Relaxed structures from a DFT study of In on Ge's site at the coherent twin boundary on (111) in Ge (Fd-3m)

They can include metastable forms, forms that only their symmetry keeps from distorting, and reference structures, such as a clean host or a free molecule. Many lattices were held, and may come from another functional. Learned potentials proposed many of the starting structures, and made any amorphous part.

A periodic cell with the fault and a point defect at one site (239 Ge and 1 In atoms), relaxed in r2SCAN:
240
Lattice="12.0491 -6.9566 0 0 13.9131 0 0 0 32.8123" pbc="T T T"
Ge 0.001 0 -0.003
Ge 4.017 0 -0.003
Ge 2.009 3.478 -0.002
Ge 6.02 -3.476 2.447
Ge 10.026 -3.47 2.416
Ge 8.028 0.003 2.447
Ge 6.04 3.487 2.416
Ge 10.046 3.48 2.447
Ge -0.001 6.951 2.446
Ge 4.017 6.951 2.447
Ge 8.037 6.96 2.447
Ge 2.008 10.418 2.415
Ge 0.005 0.004 2.455
Ge 4.01 0.004 2.456
Ge 2.008 3.472 2.456
Ge 8.029 -4.633 3.264
Ge 12.017 -4.62 3.252
Ge 6.021 -1.157 3.271
Ge 10.035 -1.159 3.264
Ge 4.048 2.337 3.252
Ge 8.036 2.324 3.264
Ge 2.008 5.793 3.271
Ge 6.03 5.798 3.264
Ge 10.044 5.8 3.271
Ge 0.003 9.27 3.264
Ge 4.014 9.27 3.264
Ge 2.008 12.718 3.252
Ge 11.966 -4.59 5.685
Ge 6.009 -1.151 5.728
Ge 10.021 -1.141 5.722
Ge 8.058 2.327 5.722
Ge 12.043 2.292 5.722
Ge 4.098 2.366 5.684
Ge 2.008 5.78 5.728
Ge 6.045 5.816 5.722
Ge 10.056 5.806 5.728
Ge 4.022 9.249 5.722
Ge 8.006 9.284 5.722
Ge 2.007 12.66 5.684
Ge 10.012 -5.773 6.534
Ge 8.021 -2.312 6.541
Ge 12.014 -2.306 6.534
Ge 6.052 1.183 6.534
Ge 10.041 1.159 6.545
Ge 8.044 4.644 6.541
Ge 4.051 4.651 6.534
Ge 2.008 8.103 6.541
Ge 6.024 8.116 6.545
Ge 0.006 11.558 6.533
Ge 4.009 11.558 6.534
In 2.008 1.16 6.56
Ge 10.05 -5.788 9.017
Ge 8.029 -2.317 9.02
Ge 12.046 -2.331 9.017
Ge 6.014 1.168 9.017
Ge 10.04 1.16 9.024
Ge 4.019 4.625 9.017
Ge 8.036 4.64 9.02
Ge 2.008 8.112 9.02
Ge 6.024 8.116 9.024
Ge 0.012 11.598 9.017
Ge 4.003 11.598 9.017
Ge 2.008 1.16 9.133
Ge 8.037 -4.637 9.845
Ge 6.018 -1.156 9.836
Ge 10.043 -1.164 9.845
Ge 8.027 2.319 9.845
Ge 2.008 5.79 9.836
Ge 6.022 5.793 9.845
Ge 10.047 5.801 9.836
Ge 0.002 9.28 9.845
Ge 4.013 9.28 9.845
Ge 2.008 -1.159 9.892
Ge 0 2.319 9.892
Ge 4.016 2.319 9.893
Ge 8.031 -4.635 12.302
Ge 12.029 -4.626 12.331
Ge 6.02 -1.157 12.294
Ge 10.037 -1.16 12.302
Ge 4.036 2.331 12.332
Ge 8.034 2.322 12.302
Ge 2.008 5.792 12.294
Ge 6.028 5.797 12.302
Ge 10.045 5.799 12.295
Ge 0.002 9.273 12.302
Ge 4.014 9.272 12.302
Ge 2.008 12.731 12.331
Ge 6.021 -3.476 13.117
Ge 10.028 -3.471 13.144
Ge 0 0.001 13.126
Ge 4.015 0.001 13.127
Ge 8.029 0.001 13.118
Ge 2.008 3.477 13.127
Ge 6.038 3.486 13.145
Ge 10.044 3.48 13.118
Ge 0 6.953 13.117
Ge 4.016 6.953 13.118
Ge 8.036 6.958 13.118
Ge 2.008 10.42 13.144
Ge 6.023 -3.478 15.576
Ge 10.032 -3.473 15.595
Ge 4.018 -0.001 15.582
Ge 8.031 0 15.576
Ge 2.008 3.481 15.582
Ge 6.034 3.484 15.595
Ge 10.042 3.479 15.577
Ge 0 6.955 15.576
Ge 4.016 6.955 15.577
Ge 8.034 6.957 15.576
Ge 12.047 6.955 15.581
Ge 2.008 10.424 15.595
Ge 10.04 -5.796 16.401
Ge 8.025 -2.315 16.407
Ge 12.048 -2.318 16.401
Ge 2.008 1.159 16.398
Ge 6.026 1.16 16.401
Ge 10.041 1.159 16.395
Ge 4.018 4.639 16.402
Ge 8.04 4.642 16.407
Ge 2.008 8.108 16.407
Ge 6.025 8.116 16.395
Ge 0 11.593 16.401
Ge 4.016 11.593 16.401
Ge 10.04 -5.798 18.857
Ge 4.018 -2.32 18.857
Ge 8.029 -2.317 18.86
Ge 2.009 1.159 18.854
Ge 6.026 1.159 18.857
Ge 10.041 1.159 18.853
Ge 0 4.639 18.857
Ge 4.017 4.639 18.857
Ge 8.038 4.64 18.861
Ge 2.009 8.111 18.861
Ge 6.025 8.116 18.853
Ge 0 11.593 18.857
Ge 8.032 -4.637 19.674
Ge 2.009 -1.16 19.673
Ge 6.023 -1.158 19.68
Ge 10.04 -1.159 19.674
Ge 0 2.319 19.673
Ge 4.017 2.319 19.673
Ge 8.034 2.319 19.674
Ge 2.009 5.794 19.68
Ge 6.026 5.798 19.674
Ge 10.044 5.798 19.68
Ge 0 9.274 19.674
Ge 4.017 9.274 19.674
Ge 8.033 -4.638 22.127
Ge 2.009 -1.16 22.127
Ge 6.024 -1.159 22.131
Ge 10.041 -1.16 22.127
Ge 0.001 2.319 22.127
Ge 4.017 2.318 22.127
Ge 8.034 2.319 22.127
Ge 2.009 5.795 22.131
Ge 6.026 5.797 22.127
Ge 10.043 5.798 22.132
Ge 0.001 9.275 22.127
Ge 4.017 9.275 22.127
Ge 6.025 -3.479 22.951
Ge 10.042 -3.478 22.951
Ge 0.003 0.001 22.952
Ge 4.015 0.001 22.952
Ge 8.034 0 22.951
Ge 2.009 3.476 22.952
Ge 6.025 3.478 22.951
Ge 10.042 3.478 22.952
Ge 0 6.956 22.951
Ge 4.018 6.956 22.952
Ge 8.033 6.957 22.952
Ge 2.009 10.434 22.951
Ge 6.026 -3.479 25.427
Ge 10.042 -3.479 25.428
Ge 0.003 0.001 25.427
Ge 4.015 0.001 25.427
Ge 8.034 0 25.427
Ge 2.009 3.476 25.427
Ge 6.025 3.478 25.427
Ge 10.042 3.478 25.427
Ge 0.001 6.956 25.427
Ge 4.018 6.956 25.427
Ge 8.033 6.956 25.427
Ge 2.009 10.435 25.428
Ge 6.024 -1.159 26.246
Ge 2.009 5.795 26.247
Ge 10.044 5.798 26.247
Ge 8.034 -4.638 26.252
Ge 2.009 -1.159 26.253
Ge 10.042 -1.16 26.251
Ge 0.001 2.318 26.253
Ge 4.017 2.318 26.253
Ge 8.034 2.318 26.251
Ge 6.025 5.797 26.251
Ge 0.001 9.275 26.251
Ge 4.018 9.275 26.251
Ge 8.033 -4.638 28.705
Ge 2.009 -1.159 28.707
Ge 6.022 -1.157 28.697
Ge 10.041 -1.159 28.705
Ge 0.001 2.318 28.707
Ge 4.017 2.318 28.707
Ge 8.034 2.319 28.705
Ge 2.009 5.792 28.698
Ge 6.026 5.797 28.705
Ge 10.046 5.799 28.698
Ge 0.001 9.275 28.705
Ge 4.017 9.275 28.705
Ge 10.042 -5.798 29.524
Ge 4.018 -2.318 29.523
Ge 8.028 -2.316 29.515
Ge 2.009 1.159 29.529
Ge 6.025 1.159 29.523
Ge 10.042 1.159 29.525
Ge 0.001 4.638 29.524
Ge 4.016 4.638 29.524
Ge 8.04 4.641 29.515
Ge 2.009 8.109 29.515
Ge 6.025 8.116 29.525
Ge 0 11.594 29.524
Ge 10.043 -5.795 31.98
Ge 4.014 -2.318 31.98
Ge 8.022 -2.312 31.968
Ge 2.009 1.16 31.987
Ge 6.023 1.161 31.98
Ge 10.041 1.16 31.982
Ge 0 4.635 31.98
Ge 4.017 4.635 31.98
Ge 8.045 4.645 31.968
Ge 2.009 8.103 31.968
Ge 6.025 8.116 31.983
Ge 0.003 11.595 31.98
Ge 6.021 -3.477 32.8
Ge 10.026 -3.469 32.78
Ge 8.03 0.002 32.801
Ge 6.04 3.487 32.78
Ge 10.045 3.479 32.801
Ge 0 6.953 32.8
Ge 4.017 6.953 32.801
Ge 8.036 6.959 32.801
Ge 2.009 10.417 32.78

A periodic cell with the fault and a point defect at one site (239 Ge and 1 In atoms), relaxed in r2SCAN:
240
Lattice="12.0491 -6.9566 0 0 13.9131 0 0 0 32.8123" pbc="T T T"
Ge 6.023 -3.471 2.449
Ge 10.048 -3.48 2.449
Ge 4.016 0 2.407
Ge 2.008 3.478 2.406
Ge 6.025 3.479 2.407
Ge 10.034 3.476 2.45
Ge 0.005 6.952 2.449
Ge 8.028 6.952 2.45
Ge 2.01 10.441 2.449
Ge 0 0 2.452
Ge 8.032 0.001 2.452
Ge 4.016 6.956 2.452
Ge 4.017 2.319 3.161
Ge 8.033 -4.637 3.262
Ge 2.013 -1.152 3.272
Ge 6.019 -1.152 3.272
Ge 10.042 -1.16 3.27
Ge 0.009 2.32 3.271
Ge 8.023 2.32 3.272
Ge 2.012 5.788 3.271
Ge 6.021 5.789 3.272
Ge 10.039 5.796 3.271
Ge 0 9.275 3.262
Ge 4.017 9.277 3.27
Ge 12.021 -4.658 5.733
Ge 8.033 -4.637 5.717
Ge 6.055 -1.173 5.733
Ge 10.051 -1.166 5.728
In 4.016 2.319 5.719
Ge 8.06 2.299 5.733
Ge 2.011 5.831 5.733
Ge 6.021 5.831 5.734
Ge 10.03 5.791 5.729
Ge 0 9.275 5.717
Ge 4.016 9.287 5.728
Ge 1.976 12.739 5.733
Ge 4.016 -2.303 6.545
Ge 8.05 -2.339 6.543
Ge 10.067 1.154 6.543
Ge 0.013 4.629 6.545
Ge 8.018 4.63 6.545
Ge 12.031 4.617 6.544
Ge 1.999 8.141 6.543
Ge 6.033 8.142 6.543
Ge 10.014 8.111 6.544
Ge 1.921 1.109 6.586
Ge 6.111 1.109 6.586
Ge 4.016 4.737 6.586
Ge 4.016 -2.312 9.025
Ge 8.035 -2.321 9.023
Ge 1.978 1.142 9.038
Ge 6.054 1.143 9.038
Ge 10.044 1.159 9.023
Ge 0.005 4.634 9.025
Ge 8.027 4.635 9.025
Ge 12.046 4.634 9.023
Ge 4.016 4.671 9.038
Ge 2.007 8.119 9.022
Ge 6.025 8.12 9.022
Ge 10.036 8.115 9.023
Ge 10.045 -1.162 9.847
Ge 4.015 2.319 9.814
Ge 10.037 5.795 9.847
Ge 4.016 9.28 9.847
Ge 8.032 -4.637 9.852
Ge 12.04 -4.638 9.864
Ge 6.028 -1.166 9.864
Ge 8.041 2.319 9.864
Ge 2.003 5.804 9.864
Ge 6.028 5.805 9.864
Ge 0 9.275 9.852
Ge 2.003 12.746 9.865
Ge 8.032 -4.638 12.306
Ge 12.042 -4.634 12.313
Ge 6.024 -1.167 12.313
Ge 10.039 -1.159 12.303
Ge 4.016 2.319 12.275
Ge 8.039 2.323 12.313
Ge 2.001 5.801 12.313
Ge 6.031 5.801 12.313
Ge 10.041 5.797 12.303
Ge -0.001 9.275 12.306
Ge 4.016 9.274 12.303
Ge 2.008 12.746 12.313
Ge 10.036 -3.475 13.13
Ge -0.001 0 13.124
Ge 4.016 0.004 13.117
Ge 8.032 0 13.124
Ge 12.044 0.002 13.13
Ge 2.011 3.476 13.117
Ge 6.02 3.476 13.117
Ge 10.044 3.481 13.13
Ge 4.016 6.957 13.124
Ge 8.037 6.959 13.13
Ge 2.008 10.43 13.13
Ge 6.024 10.43 13.13
Ge 10.038 -3.476 15.584
Ge 0 0 15.58
Ge 4.016 0.002 15.575
Ge 8.033 0 15.58
Ge 12.046 0.002 15.584
Ge 2.01 3.477 15.575
Ge 6.023 3.478 15.575
Ge 10.043 3.48 15.585
Ge 4.016 6.957 15.58
Ge 8.036 6.958 15.584
Ge 2.008 10.432 15.584
Ge 6.024 10.432 15.584
Ge 10.043 -5.796 16.403
Ge 4.016 -2.318 16.396
Ge 8.031 -2.318 16.402
Ge 2.009 1.16 16.397
Ge 6.024 1.16 16.397
Ge 10.039 1.161 16.402
Ge 0.001 4.637 16.397
Ge 4.016 4.637 16.397
Ge 8.032 4.638 16.397
Ge 2.008 8.114 16.402
Ge 6.025 8.114 16.402
Ge 0.002 11.595 16.403
Ge 10.042 -5.796 18.858
Ge 4.017 -2.318 18.853
Ge 8.032 -2.318 18.857
Ge 2.009 1.16 18.854
Ge 6.025 1.16 18.854
Ge 10.04 1.16 18.857
Ge 0.001 4.638 18.853
Ge 4.017 4.638 18.854
Ge 8.032 4.638 18.853
Ge 2.008 8.115 18.857
Ge 6.025 8.115 18.857
Ge 0.001 11.595 18.858
Ge 8.033 -4.637 19.674
Ge 2.01 -1.159 19.674
Ge 6.023 -1.159 19.673
Ge 10.042 -1.16 19.673
Ge 0.001 2.32 19.674
Ge 4.017 2.319 19.673
Ge 8.032 2.32 19.674
Ge 2.008 5.796 19.673
Ge 6.025 5.796 19.674
Ge 10.04 5.797 19.674
Ge 0 9.276 19.674
Ge 4.017 9.276 19.673
Ge 8.034 -4.637 22.127
Ge 2.01 -1.159 22.126
Ge 6.024 -1.159 22.126
Ge 10.042 -1.16 22.127
Ge 0.001 2.32 22.127
Ge 4.017 2.319 22.126
Ge 8.033 2.32 22.127
Ge 2.008 5.796 22.126
Ge 6.026 5.797 22.126
Ge 10.041 5.797 22.127
Ge 0.001 9.276 22.127
Ge 4.017 9.276 22.126
Ge 6.025 -3.478 22.95
Ge 0.001 0.001 22.947
Ge 8.033 0.001 22.947
Ge 0.001 6.957 22.95
Ge 4.017 6.956 22.947
Ge 10.041 -3.478 22.951
Ge 4.017 0.001 22.951
Ge 2.009 3.478 22.951
Ge 6.025 3.478 22.951
Ge 10.042 3.478 22.951
Ge 8.033 6.957 22.951
Ge 2.009 10.435 22.95
Ge 6.025 -3.479 25.426
Ge 10.041 -3.477 25.427
Ge 0.003 0.002 25.422
Ge 4.017 0 25.428
Ge 8.031 0.002 25.421
Ge 2.009 3.479 25.428
Ge 6.026 3.479 25.427
Ge 10.043 3.479 25.427
Ge 0 6.957 25.426
Ge 4.017 6.954 25.421
Ge 8.035 6.957 25.427
Ge 2.009 10.434 25.427
Ge 2.009 -1.16 26.249
Ge 6.026 -1.16 26.249
Ge 10.038 -1.157 26.245
Ge 0 2.319 26.249
Ge 8.034 2.319 26.249
Ge 2.009 5.798 26.249
Ge 6.026 5.798 26.249
Ge 10.046 5.8 26.246
Ge 4.017 9.271 26.245
Ge 8.034 -4.637 26.252
Ge 4.017 2.319 26.252
Ge 0.001 9.276 26.252
Ge 8.034 -4.637 28.706
Ge 2.009 -1.161 28.702
Ge 6.025 -1.16 28.702
Ge 10.034 -1.155 28.697
Ge 0 2.32 28.702
Ge 4.017 2.319 28.706
Ge 8.034 2.32 28.702
Ge 2.008 5.798 28.702
Ge 6.027 5.798 28.702
Ge 10.049 5.802 28.697
Ge 0.001 9.276 28.706
Ge 4.017 9.267 28.697
Ge 10.043 -5.796 29.526
Ge 8.032 -2.318 29.526
Ge 12.041 -2.313 29.508
Ge 2.007 1.159 29.523
Ge 6.027 1.159 29.523
Ge 10.041 1.161 29.526
Ge 4.017 4.64 29.522
Ge 8.043 4.643 29.508
Ge 2.009 8.115 29.525
Ge 6.026 8.115 29.526
Ge 0.002 11.594 29.526
Ge 4.017 11.584 29.508
Ge 10.043 -5.795 31.984
Ge 8.031 -2.318 31.984
Ge 12.037 -2.312 31.958
Ge 2.009 1.16 31.979
Ge 6.024 1.16 31.979
Ge 10.039 1.161 31.984
Ge 4.017 4.637 31.979
Ge 8.046 4.645 31.959
Ge 2.008 8.114 31.984
Ge 6.026 8.114 31.984
Ge 0.003 11.595 31.984
Ge 4.017 11.58 31.958
Ge 10.041 -3.475 32.801
Ge 0.002 0.001 32.804
Ge 4.017 -0.024 32.775
Ge 8.031 0.001 32.805
Ge 12.047 -0.001 32.801
Ge 1.988 3.49 32.775
Ge 6.046 3.49 32.775
Ge 10.041 3.481 32.802
Ge 4.017 6.955 32.805
Ge 8.036 6.956 32.802
Ge 2.011 10.433 32.801
Ge 6.023 10.434 32.801

A periodic cell with the fault and a point defect at one site (239 Ge and 1 In atoms), relaxed in r2SCAN:
240
Lattice="12.0491 -6.9566 0 0 13.9131 0 0 0 32.8123" pbc="T T T"
Ge 10.017 -3.472 2.449
Ge 4.018 -0.098 2.408
Ge 12.031 0.017 2.449
Ge 1.925 3.526 2.408
Ge 6.11 3.526 2.408
Ge 10.067 3.485 2.449
Ge 8.053 6.974 2.449
Ge 2.003 10.409 2.449
Ge 6.032 10.409 2.449
Ge 0.013 0.006 2.453
Ge 8.022 0.006 2.453
Ge 4.018 6.943 2.453
Ge 8.034 -4.639 3.265
Ge 12.022 -4.619 3.254
Ge 6.023 -1.194 3.254
Ge 10.032 -1.155 3.264
In 4.018 2.319 3.26
Ge 8.062 2.338 3.254
Ge 1.979 5.811 3.254
Ge 6.057 5.811 3.254
Ge 10.052 5.802 3.264
Ge 0.001 9.274 3.265
Ge 4.017 9.264 3.264
Ge 2.012 12.719 3.254
Ge 8.035 -4.638 5.721
Ge 2.014 -1.151 5.716
Ge 6.023 -1.151 5.716
Ge 10.042 -1.159 5.722
Ge 0.012 2.317 5.716
Ge 8.025 2.317 5.716
Ge 2.017 5.788 5.716
Ge 6.02 5.789 5.716
Ge 10.044 5.797 5.721
Ge 0.002 9.275 5.721
Ge 4.018 9.273 5.721
Ge 4.019 2.318 5.817
Ge 10.048 -5.794 6.542
Ge 4.018 -2.318 6.543
Ge 8.029 -2.317 6.542
Ge 10.037 1.163 6.542
Ge 0.004 4.636 6.543
Ge 8.033 4.636 6.543
Ge 2.009 8.108 6.542
Ge 6.027 8.108 6.542
Ge 0.008 11.596 6.542
Ge 2.011 1.159 6.585
Ge 6.026 1.159 6.585
Ge 4.018 4.636 6.585
Ge 10.043 -5.797 9.021
Ge 4.019 -2.318 9.023
Ge 8.035 -2.32 9.021
Ge 1.994 1.149 9.05
Ge 6.043 1.149 9.05
Ge 10.043 1.159 9.021
Ge 0.004 4.636 9.023
Ge 8.034 4.636 9.023
Ge 4.019 4.656 9.05
Ge 2.01 8.115 9.021
Ge 6.027 8.115 9.021
Ge 0.002 11.593 9.021
Ge 8.035 -4.638 9.845
Ge 10.044 -1.16 9.846
Ge 4.019 2.318 9.844
Ge 10.042 5.796 9.846
Ge 0.002 9.275 9.845
Ge 4.019 9.275 9.846
Ge 12.044 -4.636 9.861
Ge 6.028 -1.168 9.861
Ge 8.042 2.321 9.861
Ge 2.005 5.802 9.861
Ge 6.033 5.802 9.861
Ge 2.009 12.745 9.861
Ge 8.035 -4.638 12.301
Ge 12.046 -4.635 12.311
Ge 6.025 -1.166 12.311
Ge 10.041 -1.159 12.301
Ge 4.018 2.318 12.297
Ge 8.039 2.322 12.311
Ge 2.004 5.799 12.311
Ge 6.032 5.799 12.311
Ge 10.044 5.797 12.301
Ge 0.002 9.275 12.301
Ge 4.018 9.274 12.301
Ge 2.011 12.747 12.311
Ge 10.039 -3.476 13.126
Ge 0.002 0 13.122
Ge 4.018 0 13.123
Ge 8.034 0 13.123
Ge 12.046 0.002 13.126
Ge 2.011 3.477 13.122
Ge 6.025 3.477 13.123
Ge 10.046 3.48 13.127
Ge 4.018 6.956 13.123
Ge 8.038 6.958 13.126
Ge 2.01 10.43 13.126
Ge 6.026 10.429 13.126
Ge 10.039 -3.477 15.581
Ge 0.001 0 15.579
Ge 4.017 0 15.578
Ge 8.034 0 15.579
Ge 12.047 0.001 15.581
Ge 2.009 3.478 15.578
Ge 6.025 3.478 15.578
Ge 10.044 3.479 15.582
Ge 4.017 6.957 15.579
Ge 8.036 6.958 15.581
Ge 2.009 10.432 15.582
Ge 6.025 10.432 15.581
Ge 10.043 -5.796 16.401
Ge 4.017 -2.32 16.397
Ge 8.032 -2.318 16.401
Ge 2.009 1.159 16.398
Ge 6.025 1.159 16.398
Ge 10.04 1.16 16.401
Ge 0 4.638 16.397
Ge 4.017 4.638 16.398
Ge 8.034 4.638 16.397
Ge 2.009 8.114 16.401
Ge 6.026 8.114 16.401
Ge 0.002 11.595 16.401
Ge 10.041 -5.796 18.856
Ge 4.016 -2.319 18.853
Ge 8.032 -2.318 18.857
Ge 2.008 1.16 18.854
Ge 6.024 1.16 18.854
Ge 10.04 1.16 18.856
Ge -0.001 4.638 18.853
Ge 4.016 4.638 18.854
Ge 8.033 4.638 18.853
Ge 2.008 8.116 18.856
Ge 6.024 8.115 18.856
Ge 0 11.595 18.856
Ge 8.032 -4.637 19.674
Ge 2.009 -1.159 19.673
Ge 6.023 -1.159 19.673
Ge 10.041 -1.159 19.674
Ge 0 2.32 19.673
Ge 4.016 2.319 19.672
Ge 8.032 2.32 19.673
Ge 2.007 5.796 19.673
Ge 6.025 5.796 19.673
Ge 10.04 5.797 19.674
Ge 0 9.276 19.674
Ge 4.016 9.276 19.674
Ge 8.031 -4.637 22.127
Ge 2.008 -1.159 22.125
Ge 6.021 -1.159 22.126
Ge 10.039 -1.159 22.127
Ge -0.001 2.321 22.125
Ge 4.015 2.32 22.125
Ge 8.031 2.321 22.125
Ge 12.048 2.32 22.127
Ge 2.006 5.797 22.125
Ge 6.024 5.797 22.125
Ge 10.039 5.798 22.127
Ge 4.015 9.276 22.127
Ge 0 0.002 22.945
Ge 8.03 0.002 22.945
Ge 4.015 6.955 22.945
Ge 6.023 -3.477 22.951
Ge 10.039 -3.478 22.951
Ge 4.015 0.002 22.951
Ge 2.007 3.479 22.951
Ge 6.022 3.479 22.95
Ge 10.039 3.479 22.951
Ge -0.001 6.958 22.951
Ge 8.031 6.958 22.951
Ge 2.006 10.436 22.951
Ge 6.022 -3.477 25.427
Ge 10.038 -3.477 25.427
Ge 0.001 0.003 25.419
Ge 4.014 0.002 25.427
Ge 8.027 0.003 25.419
Ge 12.046 0.001 25.427
Ge 2.006 3.479 25.427
Ge 6.022 3.479 25.427
Ge 10.039 3.48 25.427
Ge 4.014 6.954 25.419
Ge 8.031 6.958 25.427
Ge 2.006 10.436 25.427
Ge 12.047 -4.637 26.25
Ge 2.005 -1.157 26.25
Ge 6.023 -1.157 26.25
Ge 10.033 -1.155 26.243
Ge 8.03 2.319 26.249
Ge 2.007 5.798 26.25
Ge 6.021 5.798 26.249
Ge 10.044 5.802 26.242
Ge 4.014 9.27 26.243
Ge 8.03 -4.637 26.252
Ge 4.014 2.32 26.254
Ge 12.047 2.32 26.252
Ge 8.031 -4.637 28.707
Ge 2.008 -1.158 28.703
Ge 6.022 -1.158 28.703
Ge 10.028 -1.153 28.693
Ge 0 2.32 28.703
Ge 4.015 2.319 28.709
Ge 8.03 2.32 28.703
Ge 12.047 2.319 28.707
Ge 2.007 5.796 28.703
Ge 6.023 5.796 28.703
Ge 10.05 5.804 28.692
Ge 4.015 9.263 28.693
Ge 10.042 -5.794 29.524
Ge 8.028 -2.317 29.525
Ge 12.034 -2.31 29.502
Ge 2.007 1.16 29.532
Ge 6.023 1.16 29.532
Ge 10.037 1.162 29.525
Ge 4.015 4.638 29.532
Ge 8.045 4.646 29.502
Ge 2.006 8.113 29.525
Ge 6.023 8.113 29.525
Ge 0.001 11.596 29.525
Ge 4.015 11.579 29.502
Ge 12.033 -2.309 31.949
Ge 8.049 4.647 31.949
Ge 4.016 11.575 31.949
Ge 10.044 -5.794 31.983
Ge 8.028 -2.318 31.983
Ge 2.014 1.163 31.991
Ge 6.019 1.162 31.99
Ge 10.037 1.163 31.983
Ge 4.016 4.631 31.99
Ge 2.007 8.111 31.983
Ge 6.026 8.111 31.983
Ge 0.005 11.595 31.983
Ge 10.038 -3.473 32.801
Ge 0.004 0.002 32.805
Ge 4.017 -0.038 32.785
Ge 8.029 0.002 32.806
Ge 12.043 0 32.801
Ge 1.975 3.497 32.785
Ge 6.058 3.497 32.785
Ge 10.043 3.483 32.8
Ge 4.016 6.952 32.806
Ge 8.038 6.956 32.8
Ge 2.011 10.43 32.801
Ge 6.021 10.43 32.8
